Relaxed crystal structures

EuBi3O4Br4 (P4mm), relaxed in r2SCAN+rVV10:
{"group": "P4mm", "cell": {"a": 3.915, "c": 16.223}, "sites": [["Eu", "1a", 0, 0, 0], ["Bi", "1a", 0, 0, 0.5006], ["Bi", "1b", 0.5, 0.5, 0.1503], ["Bi", "1b", 0.5, 0.5, 0.6543], ["O", "2c", 0.5, 0, 0.0758], ["O", "2c", 0.5, 0, 0.5783], ["Br", "1a", 0, 0, 0.2499], ["Br", "1a", 0, 0, 0.7515], ["Br", "1b", 0.5, 0.5, 0.407], ["Br", "1b", 0.5, 0.5, 0.9065]]}
